Relaxed crystal structures

KTmAgO2 (R3m), relaxed in r2SCAN:
{"group": "R3m", "cell": {"a": 3.371, "c": 27.776}, "sites": [["K", "3a", 0, 0, 0], ["Ag", "3a", 0, 0, 0.2252], ["Tm", "3a", 0, 0, 0.4421], ["O", "3a", 0, 0, 0.1442], ["O", "3a", 0, 0, 0.7308]]}

KTmAgO2 (R-3m), relaxed in r2SCAN:
{"group": "R-3m", "cell": {"a": 3.409, "c": 53.761}, "sites": [["Ag", "3a", 0, 0, 0], ["Ag", "3b", 0, 0, 0.5], ["O", "6c", 0, 0, 0.0385], ["Tm", "6c", 0, 0, 0.391], ["O", "6c", 0, 0, 0.2545], ["K", "6c", 0, 0, 0.115]]}

KTmAgO2 (P2/m), relaxed in r2SCAN:
{"group": "P2/m", "cell": {"a": 5.89, "b": 3.376, "c": 64.331, "beta": 91.23}, "sites": [["K", "1a", 0, 0, 0], ["K", "1e", 0.5, 0.5, 0], ["O", "2m", 0.34, 0, 0.0304], ["O", "2n", 0.84, 0.5, 0.0304], ["Tm", "2m", 0.6771, 0, 0.048], ["Tm", "2n", 0.1771, 0.5, 0.048], ["O", "2m", 0.0142, 0, 0.0656], ["O", "2n", 0.5142, 0.5, 0.0656], ["K", "2m", 0.3542, 0, 0.096], ["K", "2n", 0.8542, 0.5, 0.096], ["O", "2m", 0.6943, 0, 0.1264], ["O", "2n", 0.1943, 0.5, 0.1264], ["Tm", "2m", 0.0314, 0, 0.144], ["Tm", "2n", 0.5314, 0.5, 0.1439], ["O", "2m", 0.3685, 0, 0.1615], ["O", "2n", 0.8685, 0.5, 0.1615], ["K", "2m", 0.7086, 0, 0.1919], ["K", "2n", 0.2086, 0.5, 0.1919], ["O", "2m", 0.0487, 0, 0.2223], ["O", "2n", 0.5488, 0.5, 0.2223], ["Tm", "2m", 0.3859, 0, 0.2399], ["Tm", "2n", 0.8858, 0.5, 0.2399], ["O", "2m", 0.7229, 0, 0.2575], ["O", "2n", 0.223, 0.5, 0.2575], ["K", "2m", 0.0635, 0, 0.2878], ["K", "2n", 0.5628, 0.5, 0.288], ["O", "2m", 0.401, 0, 0.3183], ["O", "2n", 0.9054, 0.5, 0.3182], ["Tm", "2m", 0.7432, 0, 0.3359], ["Tm", "2n", 0.2401, 0.5, 0.3358], ["O", "2m", 0.0805, 0, 0.3541], ["O", "2n", 0.5754, 0.5, 0.3522], ["K", "2m", 0.4643, 0, 0.3803], ["Ag", "2m", 0.9764, 0, 0.3891], ["Ag", "2n", 0.7422, 0.5, 0.4184], ["Ag", "2n", 0.2226, 0.5, 0.419], ["Ag", "2m", 0.489, 0, 0.4449], ["Ag", "2m", 0.9871, 0, 0.4466], ["Ag", "2n", 0.7409, 0.5, 0.4729], ["Ag", "2n", 0.2471, 0.5, 0.4729], ["Ag", "1g", 0.5, 0, 0.5], ["Ag", "1c", 0, 0, 0.5]]}

KTmAgO2 (Pc), relaxed in r2SCAN:
{"group": "Pc", "cell": {"a": 64.481, "b": 3.378, "c": 5.883, "beta": 91.11}, "sites": [["O", "2a", 0, 0.2534, 0], ["Tm", "2a", 0.0163, 0.2467, 0.3356], ["O", "2a", 0.0342, 0.2505, 0.6731], ["K", "2a", 0.064, 0.2503, 0.0123], ["O", "2a", 0.0948, 0.25, 0.3516], ["Tm", "2a", 0.1122, 0.25, 0.6883], ["O", "2a", 0.13, 0.25, 0.0252], ["K", "2a", 0.1598, 0.25, 0.3646], ["O", "2a", 0.1906, 0.25, 0.7042], ["Tm", "2a", 0.2079, 0.25, 0.0409], ["O", "2a", 0.2257, 0.25, 0.3779], ["K", "2a", 0.2556, 0.25, 0.7175], ["O", "2a", 0.2864, 0.25, 0.0574], ["Tm", "2a", 0.3037, 0.25, 0.3941], ["O", "2a", 0.3215, 0.25, 0.731], ["K", "2a", 0.3513, 0.25, 0.0708], ["O", "2a", 0.3821, 0.25, 0.4109], ["Tm", "2a", 0.3995, 0.25, 0.7476], ["O", "2a", 0.4173, 0.25, 0.0845], ["K", "2a", 0.4471, 0.25, 0.4243], ["O", "2a", 0.4779, 0.25, 0.7645], ["Tm", "2a", 0.4952, 0.25, 0.1012], ["O", "2a", 0.513, 0.25, 0.4381], ["K", "2a", 0.5428, 0.25, 0.7778], ["O", "2a", 0.5736, 0.25, 0.1179], ["Tm", "2a", 0.591, 0.25, 0.4546], ["O", "2a", 0.6088, 0.25, 0.7915], ["K", "2a", 0.6386, 0.2502, 0.131], ["O", "2a", 0.6694, 0.2497, 0.4709], ["Tm", "2a", 0.6867, 0.2492, 0.8075], ["O", "2a", 0.7045, 0.247, 0.1445], ["K", "2a", 0.7345, 0.2875, 0.4815], ["Ag", "2a", 0.7783, -0.0002, 0.2409], ["Ag", "2a", 0.8053, 0.5009, 0.4965], ["Ag", "2a", 0.8326, 0, 0.2521], ["Ag", "2a", 0.8598, 0.5001, 0.5077], ["Ag", "2a", 0.8871, 0, 0.2633], ["Ag", "2a", 0.9143, 0.4992, 0.5189], ["Ag", "2a", 0.9413, -0.001, 0.2744], ["Ag", "2a", 0.9683, 0.4922, 1.0309]]}

KTmAgO2 (P21/m), relaxed in r2SCAN:
{"group": "P2_1/m", "cell": {"a": 7.292, "b": 3.369, "c": 51.853, "beta": 89.78}, "sites": [["K", "2e", 0.892, 0.25, 0.0239], ["Tm", "2e", 0.392, 0.25, 0.0239], ["O", "2e", 0.1888, 0.75, 0.0282], ["O", "2e", 0.5953, 0.75, 0.0196], ["K", "2e", 0.6761, 0.75, 0.0718], ["Tm", "2e", 0.1761, 0.75, 0.0718], ["O", "2e", 0.9729, 0.25, 0.0761], ["O", "2e", 0.3793, 0.25, 0.0675], ["K", "2e", 0.4602, 0.25, 0.1197], ["Tm", "2e", 0.9602, 0.25, 0.1197], ["O", "2e", 0.757, 0.75, 0.124], ["O", "2e", 0.1634, 0.75, 0.1154], ["K", "2e", 0.2442, 0.75, 0.1675], ["Tm", "2e", 0.7442, 0.75, 0.1675], ["O", "2e", 0.541, 0.25, 0.1718], ["O", "2e", 0.9474, 0.25, 0.1632], ["K", "2e", 0.0278, 0.25, 0.2154], ["Tm", "2e", 0.5282, 0.25, 0.2154], ["O", "2e", 0.3245, 0.75, 0.2196], ["O", "2e", 0.7314, 0.75, 0.2111], ["K", "2e", 0.8122, 0.75, 0.2636], ["Tm", "2e", 0.3121, 0.75, 0.2632], ["O", "2e", 0.1086, 0.25, 0.2678], ["O", "2e", 0.5151, 0.25, 0.2588], ["K", "2e", 0.5954, 0.25, 0.3109], ["Tm", "2e", 0.1014, 0.25, 0.3114], ["O", "2e", 0.8966, 0.75, 0.3159], ["O", "2e", 0.3009, 0.75, 0.3067], ["K", "2e", 0.3786, 0.75, 0.3613], ["Tm", "2e", 0.8764, 0.75, 0.358], ["O", "2e", 0.6822, 0.25, 0.3599], ["O", "2e", 0.0828, 0.25, 0.3546], ["Ag", "2e", 0.6403, 0.25, 0.4041], ["Ag", "2e", 0.1143, 0.25, 0.4036], ["Ag", "2e", 0.3756, 0.75, 0.429], ["Ag", "2e", 0.8789, 0.75, 0.4311], ["Ag", "2e", 0.6216, 0.25, 0.4578], ["Ag", "2e", 0.1308, 0.25, 0.4581], ["Ag", "2e", 0.3758, 0.75, 0.4864], ["Ag", "2e", 0.8749, 0.75, 0.4863]]}

KTmAgO2 (P3), relaxed in r2SCAN:
{"group": "P3", "cell": {"a": 5.86, "c": 40.903}, "sites": [["O", "3d", 0.3358, 0.0001, 0], ["Tm", "3d", 0.6677, -0.0001, 0.0255], ["O", "1a", 0, 0, 0.0539], ["O", "1b", "1/3", "2/3", 0.054], ["O", "1c", "2/3", "1/3", 0.054], ["K", "3d", 0.3336, 0, 0.1005], ["O", "3d", 0.6667, 0, 0.1496], ["Tm", "1a", 0, 0, 0.1766], ["Tm", "1b", "1/3", "2/3", 0.1766], ["Tm", "1c", "2/3", "1/3", 0.1766], ["O", "3d", 0.3333, 0, 0.205], ["K", "3d", 0.6667, 0, 0.2515], ["O", "1a", 0, 0, 0.3006], ["O", "1b", "1/3", "2/3", 0.3006], ["O", "1c", "2/3", "1/3", 0.3006], ["Tm", "3d", 0.3333, 0, 0.3277], ["O", "3d", 0.6667, 0, 0.3561], ["K", "1a", 0, 0, 0.4026], ["K", "1b", "1/3", "2/3", 0.4026], ["K", "1c", "2/3", "1/3", 0.4026], ["O", "3d", 0.3333, 0, 0.4517], ["Tm", "3d", 0.6667, 0, 0.4788], ["O", "1a", 0, 0, 0.5072], ["O", "1b", "1/3", "2/3", 0.5071], ["O", "1c", "2/3", "1/3", 0.5071], ["K", "3d", 0.3334, 0, 0.5537], ["O", "3d", 0.6667, 0, 0.6028], ["Tm", "1a", 0, 0, 0.6298], ["Tm", "1b", "1/3", "2/3", 0.6299], ["Tm", "1c", "2/3", "1/3", 0.6299], ["O", "3d", 0.3334, 0, 0.6582], ["K", "3d", 0.6692, 0, 0.7049], ["Ag", "1a", 0, 0, 0.7776], ["Ag", "3d", 0.4937, 0.0004, 0.779], ["Ag", "1b", "1/3", "2/3", 0.8359], ["Ag", "3d", 0.8313, 0.6673, 0.8363], ["Ag", "1c", "2/3", "1/3", 0.8935], ["Ag", "3d", 0.1829, 0.3327, 0.8934], ["Ag", "3d", 0.4446, 0.0016, 0.9488]]}

KTmAgO2 (P21/m), relaxed in r2SCAN:
{"group": "P2_1/m", "cell": {"a": 6.487, "b": 3.381, "c": 58.774, "beta": 90.86}, "sites": [["Tm", "2e", 0.0715, 0.25, 0.0238], ["K", "2e", 0.5715, 0.75, 0.0238], ["O", "2e", 0.9534, 0.75, 0.0455], ["O", "2e", 0.1897, 0.75, 0.0021], ["Tm", "2e", 0.2146, 0.75, 0.0714], ["K", "2e", 0.7146, 0.25, 0.0714], ["O", "2e", 0.0965, 0.25, 0.093], ["O", "2e", 0.3328, 0.25, 0.0497], ["Tm", "2e", 0.3577, 0.25, 0.1189], ["K", "2e", 0.8578, 0.75, 0.1189], ["O", "2e", 0.2396, 0.75, 0.1406], ["O", "2e", 0.4759, 0.75, 0.0972], ["Tm", "2e", 0.5009, 0.75, 0.1665], ["K", "2e", 1.001, 0.25, 0.1665], ["O", "2e", 0.3829, 0.25, 0.1882], ["O", "2e", 0.6191, 0.25, 0.1448], ["Tm", "2e", 0.6441, 0.25, 0.214], ["K", "2e", 0.1443, 0.75, 0.2141], ["O", "2e", 0.526, 0.75, 0.2357], ["O", "2e", 0.7622, 0.75, 0.1924], ["Tm", "2e", 0.7867, 0.75, 0.2616], ["K", "2e", 0.2886, 0.25, 0.2619], ["O", "2e", 0.6702, 0.25, 0.2833], ["O", "2e", 0.9055, 0.25, 0.2399], ["Tm", "2e", 0.9309, 0.25, 0.3089], ["K", "2e", 0.431, 0.75, 0.3102], ["O", "2e", 0.808, 0.75, 0.3306], ["O", "2e", 0.0484, 0.75, 0.2875], ["Tm", "2e", 0.0465, 0.75, 0.3563], ["K", "2e", 0.5686, 0.25, 0.3605], ["O", "2e", 0.9339, 0.25, 0.3749], ["O", "2e", 0.191, 0.25, 0.3353], ["Ag", "2e", 0.358, 0.75, 0.407], ["Ag", "2e", 0.869, 0.75, 0.4057], ["Ag", "2e", 0.1132, 0.25, 0.4335], ["Ag", "2e", 0.6204, 0.25, 0.4318], ["Ag", "2e", 0.3734, 0.75, 0.4596], ["Ag", "2e", 0.8657, 0.75, 0.4595], ["Ag", "2e", 0.1227, 0.25, 0.4865], ["Ag", "2e", 0.6237, 0.25, 0.4866]]}

KTmAgO2 (P21/m), relaxed in r2SCAN:
{"group": "P2_1/m", "cell": {"a": 7.284, "b": 3.363, "c": 26.366, "beta": 93.85}, "sites": [["K", "2e", 0.0947, 0.25, 0.236], ["K", "2e", 0.1437, 0.25, 0.8577], ["K", "2e", 0.6191, 0.25, 0.0473], ["K", "2e", 0.6655, 0.25, 0.6646], ["Ag", "2e", 0.0904, 0.25, 0.42], ["Ag", "2e", 0.137, 0.25, 0.5255], ["Ag", "2e", 0.6191, 0.25, 0.4196], ["Ag", "2e", 0.6283, 0.25, 0.5306], ["Tm", "2e", 0.1187, 0.25, 0.0472], ["Tm", "2e", 0.1657, 0.25, 0.6715], ["Tm", "2e", 0.5886, 0.25, 0.2366], ["Tm", "2e", 0.6439, 0.25, 0.8584], ["O", "2e", 0.0302, 0.25, 0.3327], ["O", "2e", 0.0866, 0.25, 0.9612], ["O", "2e", 0.1509, 0.25, 0.1329], ["O", "2e", 0.204, 0.25, 0.7543], ["O", "2e", 0.5619, 0.25, 0.1506], ["O", "2e", 0.6132, 0.25, 0.7726], ["O", "2e", 0.6266, 0.25, 0.3218], ["O", "2e", 0.6755, 0.25, 0.9443]]}
